Relaxed structures from a DFT study of H in place of O at the 180° domain wall on (010) in polar orthorhombic (Pca21) HfO2

They can include metastable forms and reference structures, such as a clean host or a free molecule. Learned potentials proposed many of the starting structures, and made any amorphous part.

The defect with the wall at one place (HHf72O143, charge +1), relaxed in r2SCAN+rVV10:
216
Lattice="5.0433 5.2312 0 -5.0433 5.2312 0 -0.0006 0.0002 45.3435" pbc="T T T"
O -1.24 1.554 -0.004
O -1.24 6.786 -0.003
Hf 0.091 2.53 1.224
Hf -2.434 5.327 1.223
Hf 2.61 5.327 1.223
Hf 0.091 7.761 1.225
O 1.809 1.889 2.234
O -0.712 5.962 2.232
O 4.332 5.962 2.232
O 1.809 7.12 2.234
O -0.801 3.385 2.817
O -3.322 4.466 2.816
O 1.722 4.466 2.817
O -0.8 8.616 2.817
Hf -2.518 2.769 3.887
Hf 2.525 2.769 3.887
Hf 0.003 5.082 3.885
Hf 0.003 10.314 3.885
O -1.24 1.417 4.866
O -3.761 6.433 4.866
O 1.282 6.433 4.866
O -1.24 6.648 4.866
O 1.278 3.828 5.239
O -1.244 4.022 5.239
O 3.799 4.022 5.239
O 1.278 9.059 5.239
Hf 0.019 2.454 6.229
Hf -2.503 5.395 6.23
Hf 2.54 5.395 6.23
Hf 0.019 7.685 6.229
O 1.833 1.919 7.217
O -0.688 5.929 7.217
O 4.355 5.929 7.217
O 1.833 7.151 7.217
O -0.687 3.313 7.919
O -3.208 4.534 7.919
O 1.835 4.534 7.919
O -0.687 8.544 7.919
Hf -2.5 2.778 8.906
Hf 2.543 2.778 8.906
Hf 0.021 5.068 8.905
Hf 0.022 10.3 8.905
O -1.24 1.405 9.897
O -3.761 6.441 9.897
O 1.282 6.441 9.897
O -1.24 6.636 9.897
O 1.286 3.816 10.27
O -1.235 4.03 10.27
O 3.808 4.03 10.27
O 1.286 9.047 10.27
Hf 0.009 2.463 11.248
Hf -2.513 5.381 11.249
Hf 2.531 5.382 11.25
Hf 0.009 7.694 11.248
O 1.728 1.847 12.319
O -0.793 5.997 12.32
O 4.25 5.998 12.32
O 1.728 7.078 12.319
O -0.703 3.344 12.902
O -3.224 4.501 12.903
O 1.82 4.501 12.903
O -0.703 8.575 12.902
Hf -2.42 2.702 13.91
Hf -4.944 5.138 13.912
Hf 0.099 5.137 13.912
Hf -2.42 7.933 13.91
O 1.295 3.678 15.139
O -1.226 4.156 15.142
O 3.818 4.156 15.142
O 1.295 8.909 15.139
O -1.262 1.458 15.151
O -3.784 6.376 15.157
O 1.259 6.376 15.157
O -1.262 6.689 15.151
Hf -0.051 2.697 16.339
Hf -2.575 5.132 16.339
Hf 2.469 5.132 16.339
Hf -0.051 7.928 16.338
O -1.779 3.328 17.376
O -4.3 4.496 17.377
O 0.743 4.496 17.377
O -1.78 8.559 17.375
O 0.792 1.856 17.982
O -1.729 5.968 17.982
O 3.314 5.968 17.982
O 0.791 7.087 17.982
Hf 0.013 0.14 19.006
Hf 0.014 5.371 19.007
Hf -2.507 7.683 19.005
Hf 2.535 7.683 19.006
O 1.27 3.81 20.015
O -1.251 4.012 20.017
O 3.792 4.012 20.014
O 1.27 9.041 20.016
O -1.271 1.392 20.394
O -3.793 6.43 20.393
O 1.251 6.429 20.394
O -1.272 6.622 20.394
Hf 0.002 2.765 21.348
Hf -2.523 5.056 21.348
Hf 2.523 5.054 21.348
Hf 0 7.996 21.35
O -1.815 3.302 22.364
O -4.343 4.522 22.36
O 0.706 4.517 22.365
O -1.822 8.527 22.36
O 0.687 1.915 23.079
O -1.837 5.903 23.079
O 3.213 5.903 23.076
O 0.691 7.142 23.074
Hf -0.003 0.156 24.03
Hf -0.011 5.383 24.025
Hf -2.531 7.667 24.03
Hf 2.521 7.661 24.023
O 1.26 3.822 25.046
O -1.249 3.987 25.041
O 3.785 3.992 25.022
O 1.272 9.056 25.016
O -1.28 1.382 25.433
O -3.804 6.443 25.442
O 1.24 6.432 25.427
O -1.281 6.612 25.425
Hf 0.005 7.991 26.348
Hf -0.01 2.764 26.383
Hf -2.526 5.049 26.359
Hf 2.515 5.056 26.352
O 0.677 9.755 27.348
O -1.831 3.303 27.397
O 0.712 4.497 27.422
O -1.811 8.541 27.372
O 0.672 1.89 28.143
O -1.852 5.92 28.083
O 3.18 5.91 28.087
O 0.66 7.15 28.093
Hf -0.058 0.115 29.011
Hf -2.544 7.703 29.006
Hf -0.049 5.389 29.052
Hf 2.494 7.671 29.068
O 3.724 4.013 30.029
O 1.216 9.083 30.029
O 1.213 3.727 30.105
O -1.318 4.039 30.058
O -1.215 1.397 30.431
H -3.817 6.354 30.357
O 1.217 6.427 30.43
O -1.397 6.647 30.453
Hf -2.568 5.065 31.445
Hf 2.488 5.054 31.426
Hf -0.057 8.017 31.411
Hf -0.108 2.848 31.473
O -4.402 4.576 32.344
O 3.207 3.34 32.413
O -1.886 3.354 32.403
O 0.655 4.57 32.41
O 0.738 1.891 33.012
O -1.838 5.941 33.104
O 3.2 5.973 33.08
O 0.666 7.181 33.099
Hf -0.036 0.176 34.099
Hf -0.03 5.424 34.125
Hf -2.539 7.694 34.113
Hf 2.476 7.689 34.137
O 1.217 3.843 35.045
O -1.306 4.027 35.05
O 1.211 9.089 35.043
O 3.74 4.033 35.055
O -1.279 1.406 35.443
O -3.812 6.47 35.426
O 1.242 6.476 35.459
O -1.284 6.644 35.461
Hf -0.031 2.8 36.448
Hf -2.556 5.083 36.448
Hf 2.493 5.074 36.454
Hf -0.032 8.039 36.457
O -1.861 3.32 37.399
O 3.189 3.322 37.409
O -4.377 4.562 37.403
O 0.666 4.558 37.401
O 0.684 1.933 38.112
O -1.843 5.942 38.118
O 3.204 5.946 38.115
O 0.678 7.167 38.12
Hf -0.021 0.179 39.131
Hf -0.022 5.409 39.129
Hf -2.543 7.697 39.132
Hf 2.5 7.7 39.129
O 1.229 3.84 40.085
O -1.292 4.034 40.085
O 3.752 4.035 40.086
O 1.23 9.073 40.086
O -1.272 1.425 40.462
O -3.794 6.451 40.464
O 1.25 6.451 40.463
O -1.272 6.654 40.465
Hf -0.006 2.78 41.474
Hf -2.527 5.092 41.473
Hf 2.516 5.093 41.472
Hf -0.005 8.011 41.473
O -1.748 3.377 42.497
O -4.268 4.495 42.498
O 0.775 4.495 42.497
O -1.747 8.608 42.497
O 0.727 1.905 43.103
O -1.794 5.967 43.102
O 3.25 5.968 43.101
O 0.727 7.136 43.103
Hf -0.068 0.101 44.139
Hf -0.068 5.332 44.14
Hf -2.587 7.766 44.14
Hf 2.456 7.766 44.14
O 1.247 3.775 45.329
O -1.275 4.088 45.323
O 3.768 4.088 45.322
O -3.761 6.308 45.337
O 1.283 6.308 45.337
O 1.247 9.006 45.329

The defect with the wall at one place (HHf72O143, charge +1), relaxed in r2SCAN+rVV10:
216
Lattice="5.0433 5.2312 0 -5.0433 5.2312 0 -0.0006 0.0002 45.3435" pbc="T T T"
O -1.33 1.557 0.003
O 1.226 3.777 0.015
O -1.294 4.091 0.021
O 3.749 4.091 0.021
O -3.853 6.31 0.006
O 1.19 6.31 0.006
O -1.33 6.789 0.003
O 1.226 9.008 0.014
Hf 0.016 2.538 1.203
Hf -2.503 5.335 1.204
Hf 2.541 5.334 1.203
Hf 0.017 7.769 1.202
O 1.746 1.907 2.24
O -0.777 5.97 2.242
O 4.267 5.97 2.241
O 1.746 7.138 2.24
O -0.823 3.38 2.845
O -3.346 4.497 2.845
O 1.698 4.497 2.845
O -0.823 8.611 2.846
Hf -2.565 2.782 3.869
Hf 2.479 2.782 3.869
Hf -0.042 5.096 3.871
Hf -0.042 10.326 3.87
O -1.297 1.425 4.879
O -3.818 6.453 4.88
O 1.224 6.453 4.88
O -1.297 6.658 4.881
O 1.245 3.842 5.258
O -1.277 4.037 5.257
O 3.767 4.037 5.258
O 1.245 9.075 5.257
Hf -0.026 2.468 6.211
Hf -2.547 5.412 6.212
Hf 2.497 5.41 6.214
Hf -0.025 7.702 6.215
O 1.791 1.934 7.231
O -0.729 5.948 7.229
O 4.318 5.944 7.226
O 1.797 7.169 7.223
O -0.713 3.324 7.935
O -3.234 4.564 7.94
O 1.81 4.56 7.942
O -0.707 8.553 7.945
Hf -2.536 2.809 8.886
Hf 2.507 2.801 8.896
Hf -0.017 5.075 8.889
Hf -0.012 10.316 8.896
O -1.283 1.414 9.883
O -3.798 6.471 9.918
O 1.234 6.477 9.885
O -1.288 6.639 9.901
O 1.26 3.844 10.299
O -1.264 4.035 10.289
O 3.783 4.028 10.294
O 1.266 9.09 10.301
Hf -0.028 2.464 11.23
Hf -2.531 5.408 11.245
Hf 2.506 5.424 11.219
Hf 0.001 7.689 11.207
O 4.316 5.942 12.239
O 1.811 7.182 12.245
O 1.74 1.892 12.332
O -0.723 5.973 12.263
O -0.73 3.341 12.931
O 1.822 4.57 12.934
O -0.68 8.585 12.941
O -3.207 4.576 13
Hf -2.51 2.786 13.933
Hf 2.585 2.849 13.871
Hf -0.011 5.054 13.918
Hf 0.002 10.296 13.899
O -1.169 1.415 14.89
O 1.26 6.427 14.914
O -1.351 6.627 14.913
H -3.793 6.353 14.987
O 1.263 3.727 15.239
O -1.247 4.012 15.315
O 3.795 4.038 15.286
O 1.261 9.083 15.315
Hf -0.022 2.47 16.337
Hf -2.508 5.345 16.332
Hf 2.526 5.387 16.292
Hf -0.017 7.67 16.275
O 1.806 1.889 17.2
O -0.702 5.907 17.256
O 4.329 5.918 17.26
O 1.818 7.149 17.25
O 1.767 4.495 17.922
O -0.734 8.531 17.947
O -0.753 3.307 17.972
O -3.241 4.522 17.996
Hf -2.571 2.757 18.995
Hf 2.487 2.761 18.961
Hf -0.039 5.053 18.992
Hf -0.04 10.277 18.985
O -1.286 1.377 19.918
O -3.807 6.44 19.901
O 1.237 6.429 19.916
O -1.287 6.609 19.91
O 1.217 3.819 20.298
O -1.309 3.989 20.322
O 3.726 3.984 20.302
O 1.204 9.053 20.328
Hf -0.036 2.432 21.313
Hf -2.565 5.383 21.313
Hf 2.486 5.38 21.318
Hf -0.045 7.658 21.32
O 1.788 1.911 22.265
O -0.737 5.9 22.267
O 4.313 5.899 22.264
O 1.785 7.138 22.269
O -0.746 3.292 22.984
O -3.267 4.518 22.984
O 1.77 4.514 22.979
O -0.752 8.529 22.98
Hf -2.568 2.761 23.993
Hf 2.473 2.761 23.995
Hf -0.048 5.051 23.995
Hf -0.045 10.283 23.995
O -1.297 1.388 24.95
O -3.819 6.426 24.95
O 1.224 6.425 24.95
O -1.297 6.62 24.95
O 1.204 3.805 25.327
O -1.317 4.009 25.329
O 3.726 4.009 25.327
O 1.204 9.036 25.327
Hf -0.061 2.449 26.338
Hf -2.582 5.367 26.337
Hf 2.461 5.367 26.336
Hf -0.061 7.679 26.338
O 1.681 1.851 27.362
O -0.842 5.965 27.362
O 4.202 5.965 27.362
O 1.681 7.082 27.362
O -0.791 3.324 27.967
O -3.314 4.491 27.965
O 1.73 4.491 27.965
O -0.791 8.556 27.967
Hf -2.52 2.693 29.005
Hf 2.523 2.694 29.005
Hf 0.005 5.129 29.003
Hf 0.005 10.36 29.003
O -1.308 1.455 30.194
O 1.179 3.676 30.204
O -1.345 4.153 30.2
O 3.699 4.153 30.2
O -3.829 6.373 30.184
O 1.215 6.373 30.184
O -1.308 6.687 30.194
O 1.179 8.907 30.204
Hf -0.151 2.701 31.433
Hf -2.669 5.136 31.431
Hf 2.375 5.136 31.431
Hf -0.151 7.932 31.433
O -1.868 3.344 32.441
O 3.175 3.344 32.441
O 0.653 4.501 32.439
O 0.652 9.732 32.439
O 0.745 1.847 33.023
O -1.778 5.997 33.023
O 3.265 5.997 33.023
O 0.745 7.078 33.023
Hf -0.058 0.15 34.093
Hf -0.058 5.381 34.093
Hf -2.58 7.694 34.095
Hf 2.463 7.694 34.095
O 1.186 3.816 35.073
O -1.336 4.03 35.073
O 3.707 4.03 35.073
O 1.186 9.047 35.073
O -1.331 1.406 35.445
O -3.853 6.441 35.445
O 1.19 6.441 35.445
O -1.331 6.637 35.445
Hf -0.071 2.779 36.437
Hf -2.592 5.069 36.438
Hf 2.451 5.069 36.438
Hf -0.071 8.01 36.437
O -1.884 3.315 37.424
O 3.16 3.315 37.424
O 0.638 4.535 37.423
O 0.638 9.766 37.423
O 0.639 1.92 38.126
O -1.883 5.931 38.126
O 3.161 5.931 38.126
O 0.639 7.152 38.126
Hf -0.068 0.166 39.113
Hf -0.068 5.397 39.113
Hf -2.59 7.687 39.113
Hf 2.453 7.687 39.113
O 1.194 3.829 40.104
O -1.328 4.025 40.104
O 3.716 4.025 40.104
O 1.194 9.06 40.104
O -1.331 1.419 40.476
O -3.853 6.435 40.476
O 1.19 6.435 40.476
O -1.332 6.65 40.476
Hf -0.053 2.772 41.456
Hf -2.574 5.085 41.457
Hf 2.469 5.085 41.457
Hf -0.053 8.003 41.456
O -1.77 3.388 42.526
O -4.293 4.469 42.526
O 0.751 4.469 42.526
O -1.77 8.62 42.526
O 0.664 1.892 43.109
O -1.859 5.965 43.11
O 3.185 5.965 43.11
O 0.664 7.123 43.109
Hf 2.381 2.533 44.118
Hf -0.137 5.33 44.119
Hf 4.906 5.33 44.12
Hf 2.381 7.764 44.118

The defect with the wall at one place (HHf72O143, charge +1), relaxed in r2SCAN+rVV10:
216
Lattice="5.0433 5.2312 0 -5.0433 5.2312 0 -0.0006 0.0002 45.3435" pbc="T T T"
O -1.273 1.545 -0.003
O 1.269 3.767 0.005
O -1.253 4.078 -0.002
O 3.79 4.078 -0.002
O -1.273 6.776 -0.003
O 1.269 8.998 0.005
Hf 0.072 2.522 1.201
Hf -2.452 5.317 1.2
Hf 2.591 5.317 1.2
Hf 0.072 7.753 1.201
O 1.795 1.883 2.233
O -0.725 5.949 2.231
O 4.318 5.949 2.231
O 1.795 7.114 2.232
O -0.783 3.362 2.831
O -3.304 4.471 2.831
O 1.739 4.471 2.831
O -0.783 8.593 2.831
Hf -2.518 2.759 3.866
Hf 2.525 2.759 3.867
Hf 0.003 5.073 3.865
Hf 0.003 10.304 3.865
O -1.25 1.403 4.87
O -3.772 6.426 4.871
O 1.272 6.426 4.87
O -1.251 6.635 4.87
O 1.286 3.816 5.244
O -1.235 4.014 5.244
O 3.808 4.014 5.244
O 1.286 9.047 5.244
Hf 0.017 2.445 6.209
Hf -2.505 5.383 6.21
Hf 2.538 5.384 6.21
Hf 0.017 7.676 6.209
O 1.827 1.903 7.223
O -0.694 5.923 7.222
O 4.348 5.924 7.223
O 1.827 7.135 7.223
O -0.676 3.298 7.924
O -3.198 4.526 7.924
O 1.845 4.527 7.923
O -0.677 8.531 7.923
Hf -2.49 2.767 8.886
Hf 2.553 2.77 8.885
Hf 0.031 5.057 8.885
Hf 0.031 10.288 8.885
O -1.241 1.394 9.909
O -3.763 6.43 9.906
O 1.282 6.427 9.905
O -1.242 6.627 9.902
O 1.305 3.799 10.276
O -1.216 4.024 10.273
O 3.826 4.027 10.273
O 1.305 9.03 10.273
Hf 0.018 2.451 11.229
Hf -2.503 5.371 11.23
Hf 2.536 5.369 11.235
Hf 0.015 7.683 11.229
O 1.707 1.815 12.343
O -0.806 6.003 12.332
O 1.709 7.049 12.337
O 4.225 6.013 12.351
O -0.684 3.346 12.898
O -3.203 4.481 12.898
O 1.831 4.484 12.908
O -0.692 8.575 12.892
Hf -2.384 2.686 13.877
Hf -4.914 5.121 13.887
Hf 0.114 5.122 13.889
Hf -2.401 7.93 13.889
O 3.852 4.151 15.137
O 1.339 8.879 15.128
O -1.29 1.461 15.183
O 1.324 3.653 15.161
O -1.181 4.141 15.159
O -3.813 6.349 15.192
O 1.228 6.343 15.182
O -1.285 6.683 15.152
Hf -0.041 2.675 16.347
Hf -2.554 5.119 16.32
Hf 2.486 5.128 16.315
Hf -0.018 7.899 16.307
O -1.744 3.344 17.416
O 0.808 4.439 17.445
O -4.28 4.473 17.355
O -1.72 8.583 17.382
O -1.715 5.994 17.95
O 0.783 1.815 18.031
O 3.308 5.975 17.962
O 0.796 7.069 17.968
Hf -2.525 7.729 18.948
Hf -0.034 0.079 18.954
Hf -0.025 5.355 18.992
Hf 2.522 7.686 19.015
O 3.721 4.04 20.006
O -1.317 4.07 20.039
O 1.217 9.036 20.007
O 1.213 3.682 20.088
H -3.81 6.301 20.282
O -1.204 1.415 20.367
O 1.218 6.397 20.368
O -1.405 6.665 20.395
Hf -0.122 2.843 21.446
Hf -2.574 5.076 21.407
Hf 2.484 5.054 21.392
Hf -0.06 8.005 21.375
O -4.4 4.569 22.311
O 3.218 3.344 22.386
O -1.888 3.362 22.377
O 0.666 4.562 22.385
O 0.753 1.881 22.966
O 3.216 5.983 23.033
O -1.823 5.947 23.06
O 0.68 7.172 23.056
Hf -0.034 0.173 24.057
Hf -0.028 5.422 24.088
Hf -2.537 7.694 24.074
Hf 2.476 7.689 24.1
O 1.217 3.84 25.012
O -1.306 4.028 25.015
O 3.74 4.034 25.02
O 1.21 9.087 25.008
O -1.281 1.404 25.406
O -3.814 6.468 25.388
O 1.24 6.476 25.424
O -1.286 6.643 25.426
Hf -0.035 2.8 26.409
Hf -2.559 5.082 26.409
Hf 2.49 5.071 26.416
Hf -0.035 8.04 26.419
O -1.871 3.315 27.358
O 3.179 3.316 27.368
O -4.387 4.567 27.362
O 0.655 4.562 27.361
O 0.677 1.936 28.081
O -1.85 5.937 28.087
O 3.197 5.942 28.084
O 0.67 7.171 28.09
Hf -0.019 0.185 29.095
Hf -0.019 5.415 29.092
Hf -2.54 7.69 29.096
Hf 2.502 7.694 29.092
O 1.233 3.855 30.03
O -1.288 4.019 30.03
O 3.756 4.02 30.031
O 1.233 9.088 30.03
O -1.274 1.402 30.438
O -3.796 6.474 30.439
O 1.249 6.473 30.438
O -1.274 6.631 30.44
Hf -0.019 2.801 31.423
Hf -2.54 5.073 31.422
Hf 2.502 5.073 31.421
Hf -0.019 8.032 31.422
O -1.855 3.312 32.38
O 3.189 3.312 32.38
O -4.375 4.56 32.381
O 0.667 4.561 32.381
O 0.677 1.939 33.108
O -1.844 5.933 33.109
O 3.2 5.933 33.108
O 0.677 7.17 33.108
Hf -0.011 0.182 34.103
Hf -0.011 5.413 34.104
Hf -2.533 7.689 34.103
Hf 2.511 7.689 34.103
O 1.245 3.853 35.051
O -1.276 4.016 35.051
O 3.767 4.016 35.051
O 1.245 9.084 35.051
O -1.269 1.4 35.458
O -3.79 6.469 35.458
O 1.253 6.469 35.458
O -1.269 6.631 35.458
Hf -0.01 2.795 36.432
Hf -2.532 5.072 36.432
Hf 2.512 5.072 36.432
Hf -0.01 8.027 36.432
O -1.837 3.316 37.407
O -4.358 4.55 37.407
O 0.685 4.55 37.407
O -1.837 8.547 37.407
O 0.682 1.933 38.124
O -1.839 5.931 38.124
O 3.204 5.931 38.124
O 0.682 7.164 38.124
Hf -0.015 0.173 39.111
Hf -0.015 5.404 39.111
Hf -2.537 7.69 39.111
Hf 2.507 7.69 39.111
O 1.245 3.836 40.092
O -1.276 4.026 40.091
O 3.767 4.026 40.091
O 1.245 9.067 40.092
O -1.275 1.419 40.468
O -3.797 6.442 40.468
O 1.247 6.442 40.468
O -1.275 6.65 40.468
Hf 0 2.774 41.453
Hf -2.522 5.085 41.452
Hf 2.521 5.085 41.452
Hf 0 8.005 41.453
O -1.728 3.382 42.51
O -4.248 4.476 42.51
O 0.795 4.476 42.51
O -1.727 8.614 42.51
O 0.714 1.895 43.103
O -1.806 5.963 43.101
O 3.237 5.963 43.101
O 0.714 7.127 43.103
Hf -0.085 0.093 44.116
Hf -0.085 5.324 44.116
Hf -2.603 7.759 44.117
Hf 2.44 7.759 44.117
O -3.793 6.3 45.337
O 1.25 6.3 45.337

The defect with the wall at one place (HHf72O143, charge +1), relaxed in r2SCAN+rVV10:
216
Lattice="5.0433 5.2312 0 -5.0433 5.2312 0 -0.0006 0.0002 45.3435" pbc="T T T"
O 1.261 3.768 0
O -1.26 4.079 -0.001
O 3.783 4.079 -0.001
O 1.261 8.999 0
Hf 0.066 2.525 1.203
Hf -2.455 5.321 1.203
Hf 2.588 5.321 1.203
Hf 0.067 7.756 1.203
O 1.791 1.89 2.231
O -0.73 5.955 2.231
O 4.313 5.955 2.23
O 1.791 7.122 2.231
O -0.793 3.368 2.83
O -3.315 4.477 2.831
O 1.729 4.477 2.831
O -0.793 8.599 2.83
Hf -2.531 2.767 3.869
Hf 2.513 2.767 3.869
Hf -0.009 5.078 3.869
Hf -0.009 10.309 3.869
O -1.262 1.409 4.868
O -3.784 6.435 4.868
O 1.259 6.435 4.868
O -1.262 6.64 4.868
O 1.272 3.826 5.245
O -1.25 4.018 5.245
O 3.793 4.018 5.245
O 1.271 9.057 5.245
Hf 0.003 2.451 6.211
Hf -2.518 5.393 6.211
Hf 2.525 5.393 6.211
Hf 0.004 7.682 6.211
O 1.824 1.919 7.214
O -0.698 5.925 7.215
O 4.345 5.925 7.213
O 1.823 7.15 7.214
O -0.691 3.303 7.929
O -3.213 4.541 7.929
O 1.83 4.541 7.929
O -0.691 8.534 7.929
Hf -2.519 2.783 8.89
Hf 2.525 2.784 8.89
Hf 0.003 5.061 8.891
Hf 0.003 10.291 8.89
O -1.266 1.388 9.881
O -3.787 6.456 9.882
O 1.255 6.454 9.883
O -1.266 6.621 9.884
O 1.274 3.835 10.285
O -1.248 4.01 10.284
O 3.795 4.008 10.285
O 1.273 9.067 10.284
Hf 0 2.446 11.22
Hf -2.522 5.399 11.22
Hf 2.523 5.395 11.224
Hf 0.001 7.68 11.223
O 1.813 1.912 12.247
O -0.71 5.935 12.246
O 4.341 5.928 12.238
O 1.818 7.145 12.239
O -0.681 3.305 12.945
O -3.202 4.545 12.948
O 1.844 4.539 12.953
O -0.674 8.533 12.954
Hf -2.5 2.788 13.894
Hf 2.547 2.776 13.906
Hf 0.019 5.061 13.898
Hf 0.025 10.302 13.902
O -1.257 1.408 14.909
O 1.263 6.443 14.918
O -1.252 6.636 14.948
O -3.769 6.435 14.951
O 1.294 3.799 15.298
O -1.229 4.047 15.291
O 3.818 4.037 15.291
O 1.3 9.042 15.297
Hf 2.521 5.385 16.234
Hf 0.021 7.694 16.234
Hf -0.011 2.458 16.251
Hf -2.517 5.375 16.277
O 4.204 6.007 17.324
O 1.702 7.062 17.348
O 1.625 1.793 17.436
O -0.86 6.077 17.427
O -0.749 3.384 17.88
O -3.232 4.49 17.935
O 1.807 4.48 17.906
O -0.68 8.635 17.898
Hf -2.431 2.708 18.922
Hf 0.105 5.08 18.904
Hf -2.354 7.969 18.861
Hf 0.071 10.367 18.889
O -1.098 1.503 20.061
O 3.774 4.192 20.143
O 1.26 3.5 20.156
O -1.255 4.191 20.169
H -3.783 6.171 20.156
O 1.26 6.317 20.156
O 1.26 8.886 20.158
O -1.426 6.734 20.255
Hf -2.592 5.138 21.424
Hf 2.418 5.082 21.41
Hf -0.092 7.942 21.393
Hf -0.169 2.74 21.452
O -1.842 3.407 22.418
O 0.713 4.484 22.406
O -1.774 8.619 22.435
O 0.709 9.725 22.379
O 0.895 1.797 22.878
O 3.379 6.08 22.887
O -1.685 6.009 22.991
O 0.818 7.066 22.966
Hf -0.005 0.148 24.037
Hf 0 5.389 24.079
Hf -2.512 7.693 24.063
Hf 2.499 7.699 24.079
O 1.227 3.804 25.016
O -1.297 4.041 25.024
O 3.75 4.052 25.023
O 1.221 9.047 25.018
O -1.27 1.41 25.366
O -3.797 6.44 25.363
O 1.258 6.448 25.396
O -1.265 6.644 25.406
Hf -0.026 2.782 26.408
Hf -2.547 5.075 26.412
Hf 2.502 5.066 26.416
Hf -0.023 8.024 26.419
O -1.849 3.307 27.36
O 0.676 4.546 27.36
O -4.365 4.552 27.366
O -1.843 8.541 27.369
O 0.707 1.918 28.068
O -1.822 5.934 28.077
O 3.229 5.941 28.069
O 0.701 7.152 28.077
Hf -0.001 0.174 29.093
Hf -0.002 5.402 29.09
Hf -2.523 7.683 29.094
Hf 2.519 7.686 29.091
O 1.247 3.842 30.028
O -1.274 4.013 30.028
O 3.769 4.014 30.029
O 1.247 9.075 30.029
O -1.257 1.394 30.432
O -3.779 6.464 30.434
O 1.265 6.462 30.432
O -1.257 6.623 30.435
Hf -0.006 2.792 31.423
Hf -2.527 5.064 31.423
Hf 2.516 5.065 31.422
Hf -0.005 8.023 31.423
O -1.841 3.304 32.379
O -4.362 4.552 32.379
O 0.681 4.553 32.379
O -1.841 8.535 32.379
O 0.691 1.929 33.105
O -1.83 5.926 33.106
O 3.213 5.927 33.105
O 0.691 7.16 33.105
Hf 0 0.173 34.104
Hf -0.001 5.405 34.104
Hf -2.522 7.682 34.104
Hf 2.521 7.681 34.104
O 1.253 3.845 35.05
O -1.268 4.01 35.05
O 3.775 4.01 35.05
O 1.253 9.076 35.05
O -1.259 1.393 35.456
O -3.78 6.462 35.456
O 1.263 6.462 35.456
O -1.258 6.624 35.456
Hf -0.002 2.789 36.433
Hf -2.524 5.065 36.433
Hf 2.519 5.065 36.433
Hf -0.002 8.02 36.433
O -1.83 3.309 37.406
O -4.352 4.545 37.406
O 0.691 4.545 37.406
O -1.83 8.54 37.406
O 0.689 1.926 38.123
O -1.833 5.926 38.123
O 3.211 5.927 38.123
O 0.689 7.157 38.123
Hf -0.011 0.167 39.113
Hf -0.011 5.398 39.113
Hf -2.532 7.685 39.112
Hf 2.511 7.685 39.112
O 1.247 3.83 40.091
O -1.274 4.021 40.091
O 3.769 4.021 40.091
O 1.247 9.061 40.091
O -1.272 1.413 40.467
O -3.793 6.438 40.467
O 1.25 6.438 40.467
O -1.271 6.645 40.467
Hf 0.001 2.77 41.455
Hf -2.521 5.08 41.454
Hf 2.523 5.08 41.455
Hf 0.001 8.001 41.455
O -1.729 3.376 42.509
O -4.25 4.473 42.51
O 0.793 4.473 42.51
O -1.729 8.608 42.509
O 0.714 1.891 43.102
O -1.807 5.958 43.102
O 3.236 5.958 43.102
O 0.714 7.122 43.102
Hf -0.085 0.091 44.119
Hf -0.085 5.322 44.119
Hf -2.606 7.757 44.119
Hf 2.437 7.758 44.119
O -1.274 1.546 45.339
O -3.796 6.301 45.338
O 1.248 6.301 45.338
O -1.274 6.777 45.339
